Relaxed structures: Cmcm TiSi2(010) on R-3m Ge4As2Te7(0001)

6 cells of TiSi2(010) on 5 of Ge4As2Te7(0001), with [100] along [10-10]; the film is strained by +1.8% and −3.1% in the plane and +0.3% along its normal. The learned potential PET-MAD placed the film on the substrate, for up to three pairs of terminations. DFT then relaxed up to 6 Å on each side of the interface, with the rest of the substrate held and the rest of the film rigid, and the same atoms of each slab alone.

The interface (10 As, 20 Ge, 48 Si, 35 Te and 24 Ti atoms), relaxed in r2SCAN+rVV10:
137
Lattice="0 7.1746 0 -10.3557 -3.5873 0 0 0 48" pbc="T T F"
Te -10.354 -3.586 6.729
Te -8.283 0.001 6.729
Te -4.141 0.001 6.729
Te -6.212 3.588 6.729
Te -2.07 3.588 6.729
As -6.213 -1.196 8.266
As -8.284 2.392 8.266
As -4.141 2.392 8.266
As 0.001 2.392 8.266
As -2.07 5.979 8.266
Te -8.28 -2.39 10.102
Te -10.351 1.198 10.102
Te -6.209 1.198 10.102
Te -2.067 1.198 10.102
Te -4.138 4.785 10.102
Ge -8.285 0 11.767
Ge -4.142 0 11.767
Ge 0 0 11.767
Ge -6.213 3.587 11.767
Ge -2.071 3.587 11.767
Te -6.213 -1.196 13.562
Te -8.285 2.392 13.562
Te -4.142 2.392 13.562
Te 0 2.392 13.562
Te -2.071 5.979 13.562
Ge -8.285 -2.391 15.275
Ge -6.213 1.196 15.275
Ge -2.071 1.196 15.275
Ge -4.142 4.783 15.275
Ge 0 4.783 15.275
Te -8.285 0 17.035
Te -4.142 0 17.035
Te 0 0 17.035
Te -6.213 3.587 17.035
Te -2.071 3.587 17.035
Ge -6.213 -1.196 18.796
Ge -8.285 2.392 18.796
Ge -4.142 2.392 18.796
Ge 0 2.392 18.796
Ge -2.071 5.979 18.796
Te -8.285 -2.391 20.509
Te -6.213 1.196 20.509
Te -2.071 1.196 20.509
Te -4.142 4.783 20.509
Te 0 4.783 20.509
Ge -8.285 0 22.305
Ge -4.142 0 22.305
Ge 0 0 22.305
Ge -6.213 3.587 22.305
Ge -2.071 3.587 22.305
Te -0.009 2.398 23.881
Te -6.173 -1.214 23.996
Te -8.317 2.372 23.997
Te -4.2 2.372 23.996
Te -2.063 5.958 23.997
As -10.34 1.407 25.65
As -6.186 1.448 25.742
As -4.142 5.03 25.738
As -8.316 -2.261 25.892
As -2.031 1.327 25.885
Te -10.344 -3.56 27.299
Te -4.064 0.065 27.344
Te -6.263 3.657 27.35
Te -8.376 -0.105 27.559
Te -1.966 3.482 27.56
Ti -10.348 -0.207 29.784
Ti -6.888 -0.205 29.91
Ti -3.452 3.385 29.912
Ti -3.47 -0.196 29.964
Ti -10.348 3.397 29.978
Ti -6.872 3.391 29.966
Si -8.617 -2.012 30.273
Si -8.618 1.613 30.267
Si -5.173 1.598 30.255
Si -1.724 1.575 30.271
Si -5.169 5.186 30.275
Si -1.724 5.202 30.266
Si -10.349 -1.99 31.935
Si -10.349 1.58 31.928
Si -6.894 1.583 31.948
Si -3.45 1.591 31.949
Si -6.896 -1.996 31.954
Si -3.443 5.172 31.952
Ti -8.632 -0.206 32.615
Ti -5.175 -0.21 32.629
Ti -1.72 -0.204 32.62
Ti -8.622 3.382 32.619
Ti -5.168 3.381 32.627
Ti -1.711 3.381 32.614
Si -8.624 -1.998 34.585
Si -10.35 -0.207 34.597
Si -6.897 -0.208 34.601
Si -3.443 -0.208 34.6
Si -8.624 1.584 34.584
Si -5.172 1.586 34.587
Si -1.719 1.589 34.584
Si -10.349 3.379 34.596
Si -6.899 3.379 34.6
Si -3.446 3.38 34.6
Si -5.171 5.174 34.587
Si -1.718 5.172 34.584
Ti -10.349 -2.001 36.592
Ti -6.897 -2.001 36.592
Ti -10.349 1.586 36.592
Ti -6.897 1.586 36.592
Ti -3.445 1.586 36.592
Ti -3.445 5.173 36.592
Si -8.625 -0.208 37.204
Si -5.173 -0.208 37.204
Si -1.721 -0.208 37.204
Si -8.625 3.379 37.204
Si -5.173 3.379 37.204
Si -1.721 3.379 37.204
Si -10.351 -0.21 38.861
Si -6.899 -0.21 38.861
Si -3.447 -0.21 38.861
Si -10.351 3.377 38.861
Si -6.899 3.377 38.861
Si -3.447 3.377 38.861
Ti -8.624 -2.004 39.323
Ti -8.624 1.583 39.323
Ti -5.172 1.583 39.323
Ti -1.72 1.583 39.323
Ti -5.172 5.171 39.323
Ti -1.72 5.171 39.323
Si -10.352 -2.002 41.357
Si -6.9 -2.002 41.357
Si -8.625 -0.204 41.359
Si -5.173 -0.204 41.359
Si -1.721 -0.204 41.359
Si -10.352 1.586 41.357
Si -6.9 1.585 41.357
Si -3.448 1.585 41.357
Si -8.625 3.383 41.359
Si -5.173 3.383 41.359
Si -1.721 3.383 41.359
Si -3.448 5.173 41.357

The strained slab of Cmcm TiSi2(010) alone (48 Si and 24 Ti atoms), relaxed in r2SCAN+rVV10:
72
Lattice="0 7.1746 0 -10.3557 -3.5873 0 0 0 25.6" pbc="T T F"
Si -8.623 -2.013 6.589
Si -5.173 1.575 6.588
Si -1.72 5.162 6.598
Ti -10.349 -0.22 7.005
Ti -6.898 -0.219 7.008
Ti -3.447 -0.218 7.005
Ti -10.349 3.369 7.01
Ti -6.898 3.368 7.004
Ti -3.447 3.367 7.009
Si -8.624 1.574 7.478
Si -1.72 1.575 7.479
Si -5.173 5.162 7.479
Si -10.164 -2.011 8.879
Si -7.085 -2.015 8.878
Si -6.712 1.577 8.878
Si -3.633 1.572 8.879
Si -3.261 5.164 8.879
Si -0.18 5.16 8.879
Ti -5.174 -0.324 9.695
Ti -8.623 -0.115 9.695
Ti -1.719 -0.115 9.695
Ti -8.626 3.264 9.695
Ti -1.722 3.264 9.695
Ti -5.171 3.473 9.695
Si -8.625 -2.013 11.647
Si -5.173 1.574 11.647
Si -1.721 5.161 11.647
Si -10.351 -0.22 11.671
Si -6.899 -0.22 11.671
Si -3.447 -0.22 11.671
Si -8.625 1.574 11.667
Si -1.721 1.574 11.667
Si -10.351 3.368 11.671
Si -6.899 3.368 11.671
Si -3.447 3.368 11.671
Si -5.173 5.161 11.667
Ti -10.351 -2.013 13.681
Ti -6.899 -2.013 13.681
Ti -10.351 1.575 13.681
Ti -6.899 1.575 13.681
Ti -3.447 1.575 13.681
Ti -3.447 5.162 13.681
Si -8.626 -0.219 14.293
Si -5.174 -0.219 14.293
Si -1.722 -0.219 14.293
Si -8.626 3.368 14.293
Si -5.174 3.368 14.293
Si -1.722 3.368 14.293
Si -10.353 -0.222 15.95
Si -6.901 -0.222 15.95
Si -3.449 -0.222 15.95
Si -10.353 3.366 15.95
Si -6.901 3.366 15.95
Si -3.449 3.366 15.95
Ti -8.625 -2.016 16.412
Ti -8.625 1.572 16.412
Ti -5.173 1.572 16.412
Ti -1.722 1.572 16.412
Ti -5.173 5.159 16.412
Ti -1.722 5.159 16.412
Si -10.354 -2.013 18.446
Si -6.902 -2.013 18.446
Si -8.626 -0.216 18.449
Si -5.174 -0.216 18.449
Si -1.722 -0.216 18.449
Si -10.354 1.574 18.446
Si -6.902 1.574 18.446
Si -3.45 1.574 18.446
Si -8.626 3.372 18.449
Si -5.174 3.372 18.449
Si -1.722 3.372 18.449
Si -3.45 5.161 18.446

The interface (10 As, 20 Ge, 48 Si, 35 Te and 24 Ti atoms), relaxed in r2SCAN+rVV10:
137
Lattice="0 7.1746 0 -10.3557 -3.5873 0 0 0 48" pbc="T T F"
Te -10.354 -3.586 6.627
Te -8.283 0.001 6.627
Te -4.141 0.001 6.627
Te -6.212 3.588 6.627
Te -2.07 3.588 6.627
As -6.213 -1.196 8.163
As -8.284 2.392 8.163
As -4.141 2.392 8.163
As 0.001 2.392 8.163
As -2.07 5.979 8.163
Te -8.28 -2.39 9.999
Te -10.351 1.198 9.999
Te -6.209 1.198 9.999
Te -2.067 1.198 9.999
Te -4.138 4.785 9.999
Ge -8.285 0 11.664
Ge -4.142 0 11.664
Ge 0 0 11.664
Ge -6.213 3.587 11.664
Ge -2.071 3.587 11.664
Te -6.213 -1.196 13.459
Te -8.285 2.392 13.459
Te -4.142 2.392 13.459
Te 0 2.392 13.459
Te -2.071 5.979 13.459
Ge -8.285 -2.391 15.172
Ge -6.213 1.196 15.172
Ge -2.071 1.196 15.172
Ge -4.142 4.783 15.172
Ge 0 4.783 15.172
Te -8.285 0 16.933
Te -4.142 0 16.933
Te 0 0 16.933
Te -6.213 3.587 16.933
Te -2.071 3.587 16.933
Ge -6.213 -1.196 18.693
Ge -8.285 2.392 18.693
Ge -4.142 2.392 18.693
Ge 0 2.392 18.693
Ge -2.071 5.979 18.693
Te -8.285 -2.391 20.406
Te -6.213 1.196 20.406
Te -2.071 1.196 20.406
Te -4.142 4.783 20.406
Te 0 4.783 20.406
Ge -8.285 0 22.202
Ge -4.142 0 22.202
Ge 0 0 22.202
Ge -6.213 3.587 22.202
Ge -2.071 3.587 22.202
Te -10.35 -1.193 23.799
Te -6.223 -1.19 23.797
Te -8.284 2.331 23.93
Te -4.146 2.355 23.893
Te -2.083 5.951 23.875
As -10.245 1.34 25.599
As -6.292 1.359 25.591
As -8.285 -2.295 25.711
As -2.125 1.158 25.759
As -4.073 4.762 25.766
Te -10.272 -3.543 27.173
Te -6.288 3.647 27.175
Te -4.027 0.061 27.371
Te -2.173 3.66 27.374
Te -8.303 0.023 27.599
Si -8.277 1.835 29.602
Si -4.816 1.816 29.598
Si -1.385 5.402 29.57
Si -8.278 -1.77 29.665
Si -1.367 1.821 29.703
Si -4.833 5.409 29.696
Ti -3.118 0.023 30.142
Ti -10.022 3.608 30.089
Ti -6.534 3.61 30.09
Ti -3.082 3.612 30.146
Ti -9.99 0.031 30.189
Ti -6.566 0.03 30.191
Si -10.008 -1.762 32.103
Si -6.55 -1.762 32.104
Si -8.279 0.027 32.138
Si -4.819 0.026 32.139
Si -1.369 0.024 32.128
Si -10.007 1.818 32.095
Si -6.549 1.818 32.097
Si -3.103 1.819 32.1
Si -8.278 3.616 32.118
Si -4.832 3.614 32.131
Si -1.382 3.614 32.139
Si -3.098 5.406 32.1
Ti -8.279 -1.776 34.132
Ti -8.279 1.83 34.126
Ti -4.828 1.824 34.137
Ti -1.375 1.816 34.134
Ti -4.826 5.404 34.133
Ti -1.373 5.412 34.136
Si -10.005 0.027 34.707
Si -6.553 0.027 34.707
Si -3.101 0.027 34.707
Si -10.005 3.614 34.707
Si -6.553 3.614 34.707
Si -3.101 3.614 34.707
Si -8.279 0.025 36.324
Si -4.827 0.025 36.324
Si -1.375 0.025 36.324
Si -8.279 3.612 36.324
Si -4.827 3.612 36.324
Si -1.375 3.612 36.324
Ti -10.004 -1.769 36.879
Ti -6.552 -1.77 36.879
Ti -10.004 1.818 36.879
Ti -6.552 1.818 36.879
Ti -3.1 1.818 36.879
Ti -3.1 5.405 36.879
Si -8.277 -1.767 38.898
Si -10.005 0.028 38.879
Si -6.553 0.028 38.879
Si -3.101 0.028 38.879
Si -8.277 1.82 38.898
Si -4.826 1.82 38.898
Si -1.374 1.82 38.898
Si -10.005 3.615 38.879
Si -6.553 3.615 38.879
Si -3.101 3.615 38.879
Si -4.826 5.407 38.898
Si -1.374 5.407 38.898
Ti -8.28 0.022 40.852
Ti -4.828 0.022 40.852
Ti -1.376 0.022 40.852
Ti -8.28 3.609 40.852
Ti -4.828 3.609 40.852
Ti -1.376 3.609 40.852
Si -10.005 -1.772 41.461
Si -6.553 -1.772 41.461
Si -10.005 1.815 41.461
Si -6.553 1.815 41.461
Si -3.101 1.815 41.461
Si -3.101 5.402 41.461

The strained slab of Cmcm TiSi2(010) alone (48 Si and 24 Ti atoms), relaxed in r2SCAN+rVV10:
72
Lattice="0 7.1746 0 -10.3557 -3.5873 0 0 0 25.6" pbc="T T F"
Si -8.279 -1.771 6.933
Si -8.279 1.817 6.931
Si -4.827 1.817 6.932
Si -1.375 1.817 6.933
Si -4.827 5.404 6.932
Si -1.375 5.404 6.931
Ti -10.005 0.023 7.449
Ti -6.553 0.023 7.448
Ti -3.101 0.023 7.448
Ti -10.005 3.61 7.448
Ti -6.553 3.61 7.448
Ti -3.101 3.61 7.448
Si -10.005 -1.771 9.392
Si -6.553 -1.771 9.392
Si -8.279 0.023 9.429
Si -4.827 0.023 9.429
Si -1.375 0.023 9.429
Si -10.005 1.817 9.393
Si -6.553 1.817 9.393
Si -3.101 1.817 9.392
Si -8.279 3.61 9.429
Si -4.827 3.61 9.429
Si -1.375 3.61 9.429
Si -3.101 5.404 9.392
Ti -8.28 -1.771 11.415
Ti -8.279 1.817 11.415
Ti -4.827 1.816 11.415
Ti -1.376 1.817 11.415
Ti -4.828 5.404 11.415
Ti -1.376 5.404 11.415
Si -10.005 0.023 11.999
Si -6.554 0.023 11.999
Si -3.102 0.023 11.999
Si -10.005 3.611 11.999
Si -6.554 3.611 11.999
Si -3.102 3.611 11.999
Si -8.28 0.021 13.616
Si -4.828 0.021 13.616
Si -1.376 0.021 13.616
Si -8.28 3.608 13.616
Si -4.828 3.608 13.616
Si -1.376 3.608 13.616
Ti -10.005 -1.773 14.171
Ti -6.553 -1.773 14.171
Ti -10.005 1.814 14.171
Ti -6.553 1.814 14.171
Ti -3.101 1.814 14.171
Ti -3.101 5.401 14.171
Si -8.278 -1.771 16.191
Si -10.006 0.024 16.172
Si -6.554 0.024 16.172
Si -3.102 0.024 16.172
Si -8.278 1.816 16.191
Si -4.827 1.816 16.191
Si -1.375 1.816 16.191
Si -10.006 3.611 16.172
Si -6.554 3.611 16.172
Si -3.102 3.611 16.172
Si -4.827 5.403 16.191
Si -1.375 5.403 16.191
Ti -8.281 0.018 18.145
Ti -4.829 0.018 18.145
Ti -1.377 0.018 18.145
Ti -8.281 3.605 18.145
Ti -4.829 3.605 18.145
Ti -1.377 3.605 18.145
Si -10.006 -1.776 18.754
Si -6.554 -1.776 18.754
Si -10.006 1.811 18.754
Si -6.554 1.811 18.754
Si -3.102 1.811 18.754
Si -3.102 5.398 18.754

The interface (10 As, 20 Ge, 48 Si, 35 Te and 24 Ti atoms), relaxed in r2SCAN+rVV10:
137
Lattice="0 7.1746 0 -10.3557 -3.5873 0 0 0 48" pbc="T T F"
Te -10.354 -3.586 6.634
Te -8.283 0.001 6.634
Te -4.141 0.001 6.634
Te -6.212 3.588 6.634
Te -2.07 3.588 6.634
As -6.213 -1.196 8.17
As -8.284 2.392 8.17
As -4.141 2.392 8.17
As 0.001 2.392 8.17
As -2.07 5.979 8.17
Te -8.28 -2.39 10.006
Te -10.351 1.198 10.006
Te -6.209 1.198 10.006
Te -2.067 1.198 10.006
Te -4.138 4.785 10.006
Ge -8.285 0 11.671
Ge -4.142 0 11.671
Ge 0 0 11.671
Ge -6.213 3.587 11.671
Ge -2.071 3.587 11.671
Te -6.213 -1.196 13.466
Te -8.285 2.392 13.466
Te -4.142 2.392 13.466
Te 0 2.392 13.466
Te -2.071 5.979 13.466
Ge -8.285 -2.391 15.179
Ge -6.213 1.196 15.179
Ge -2.071 1.196 15.179
Ge -4.142 4.783 15.179
Ge 0 4.783 15.179
Te -8.285 0 16.94
Te -4.142 0 16.94
Te 0 0 16.94
Te -6.213 3.587 16.94
Te -2.071 3.587 16.94
Ge -6.213 -1.196 18.7
Ge -8.285 2.392 18.7
Ge -4.142 2.392 18.7
Ge 0 2.392 18.7
Ge -2.071 5.979 18.7
Te -8.285 -2.391 20.413
Te -6.213 1.196 20.413
Te -2.071 1.196 20.413
Te -4.142 4.783 20.413
Te 0 4.783 20.413
Ge -8.285 0 22.209
Ge -4.142 0 22.209
Ge 0 0 22.209
Ge -6.213 3.587 22.209
Ge -2.071 3.587 22.209
Te -6.215 -1.205 23.9
Te -8.285 2.398 23.854
Te -4.152 2.391 23.855
Te 0.001 2.373 23.911
Te -2.071 5.981 23.851
As -8.29 -2.307 25.691
As -10.325 1.213 25.744
As -6.26 1.203 25.749
As -2.13 1.179 25.736
As -4.08 4.758 25.747
Te -4.181 -0.026 27.314
Te -0.046 -0.008 27.261
Te -6.163 3.578 27.279
Te -2.037 3.567 27.322
Te -8.295 0.039 27.351
Si -10.104 -0.151 29.967
Si -6.6 -0.148 29.98
Si -3.105 -0.142 30.037
Si -8.362 1.69 30.043
Si -4.918 1.66 30.046
Si -3.245 3.444 30.021
Si -8.359 -1.952 30.068
Si -1.448 1.646 30.062
Si -10.036 3.457 30.125
Si -6.695 3.456 30.106
Si -4.905 5.238 30.062
Si -1.437 5.256 30.054
Ti -8.354 -0.13 32.04
Ti -4.873 -0.134 32.06
Ti -1.429 -0.135 32.132
Ti -4.937 3.451 32.11
Ti -1.482 3.453 32.054
Ti -8.358 3.454 32.189
Si -10.084 -1.913 32.601
Si -6.63 -1.914 32.606
Si -10.085 1.647 32.604
Si -6.629 1.647 32.604
Si -3.179 1.661 32.605
Si -3.181 5.244 32.61
Si -4.905 1.658 34.246
Si -1.452 1.661 34.245
Si -1.453 5.244 34.25
Si -8.359 -1.923 34.252
Si -8.357 1.654 34.251
Si -4.907 5.247 34.251
Ti -10.083 -0.134 34.84
Ti -6.631 -0.134 34.84
Ti -3.179 -0.134 34.84
Ti -10.083 3.453 34.84
Ti -6.631 3.453 34.84
Ti -3.179 3.453 34.84
Si -10.084 -1.925 36.816
Si -6.632 -1.925 36.816
Si -8.357 -0.132 36.835
Si -4.905 -0.132 36.835
Si -1.453 -0.132 36.835
Si -10.084 1.662 36.816
Si -6.632 1.662 36.816
Si -3.18 1.662 36.816
Si -8.357 3.455 36.835
Si -4.905 3.455 36.835
Si -1.453 3.455 36.835
Si -3.18 5.249 36.816
Ti -8.357 -1.93 38.777
Ti -8.357 1.658 38.777
Ti -4.905 1.658 38.777
Ti -1.453 1.658 38.777
Ti -4.905 5.245 38.777
Ti -1.453 5.245 38.777
Si -10.083 -0.136 39.481
Si -6.631 -0.136 39.481
Si -3.179 -0.136 39.481
Si -10.083 3.451 39.481
Si -6.631 3.451 39.481
Si -3.179 3.451 39.481
Si -8.358 -0.136 41.268
Si -4.906 -0.136 41.268
Si -1.454 -0.136 41.268
Si -8.358 3.451 41.268
Si -4.906 3.451 41.268
Si -1.454 3.451 41.268
Ti -10.084 -1.93 41.379
Ti -6.632 -1.93 41.379
Ti -10.084 1.658 41.379
Ti -6.632 1.658 41.379
Ti -3.18 1.658 41.379
Ti -3.18 5.245 41.379

The strained slab of Cmcm TiSi2(010) alone (48 Si and 24 Ti atoms), relaxed in r2SCAN+rVV10:
72
Lattice="0 7.1746 0 -10.3557 -3.5873 0 0 0 25.6" pbc="T T F"
Si -8.358 -1.92 7.061
Si -10.084 -0.126 7.063
Si -6.633 -0.126 7.063
Si -3.181 -0.126 7.062
Si -8.358 1.668 7.061
Si -4.907 1.668 7.061
Si -1.454 1.668 7.061
Si -10.084 3.461 7.062
Si -6.633 3.461 7.063
Si -3.181 3.461 7.062
Si -4.907 5.255 7.061
Si -1.455 5.255 7.061
Ti -8.358 -0.126 9.197
Ti -4.906 -0.126 9.197
Ti -1.454 -0.126 9.197
Ti -8.358 3.461 9.197
Ti -4.906 3.461 9.197
Ti -1.454 3.461 9.197
Si -10.084 -1.92 9.608
Si -6.632 -1.92 9.608
Si -10.084 1.668 9.607
Si -6.632 1.668 9.607
Si -3.18 1.668 9.607
Si -3.18 5.255 9.607
Si -8.358 -1.92 11.283
Si -8.358 1.668 11.283
Si -4.906 1.668 11.283
Si -1.454 1.668 11.283
Si -4.906 5.255 11.283
Si -1.454 5.255 11.283
Ti -10.084 -0.126 11.911
Ti -6.632 -0.126 11.911
Ti -3.18 -0.126 11.911
Ti -10.084 3.461 11.911
Ti -6.632 3.461 11.911
Ti -3.18 3.461 11.911
Si -10.085 -1.917 13.887
Si -6.633 -1.917 13.887
Si -8.358 -0.124 13.906
Si -4.906 -0.124 13.906
Si -1.454 -0.124 13.906
Si -10.085 1.67 13.887
Si -6.633 1.67 13.887
Si -3.181 1.67 13.887
Si -8.358 3.463 13.906
Si -4.906 3.463 13.906
Si -1.454 3.463 13.906
Si -3.181 5.257 13.887
Ti -8.358 -1.921 15.849
Ti -8.358 1.666 15.849
Ti -4.906 1.666 15.849
Ti -1.454 1.666 15.849
Ti -4.906 5.253 15.849
Ti -1.454 5.253 15.849
Si -10.084 -0.128 16.552
Si -6.632 -0.128 16.552
Si -3.18 -0.128 16.552
Si -10.084 3.459 16.552
Si -6.632 3.459 16.552
Si -3.18 3.459 16.552
Si -8.358 -0.128 18.34
Si -4.907 -0.128 18.34
Si -1.455 -0.128 18.34
Si -8.358 3.46 18.34
Si -4.907 3.46 18.34
Si -1.455 3.46 18.34
Ti -10.085 -1.921 18.45
Ti -6.633 -1.921 18.45
Ti -10.085 1.666 18.45
Ti -6.633 1.666 18.45
Ti -3.181 1.666 18.45
Ti -3.181 5.253 18.45
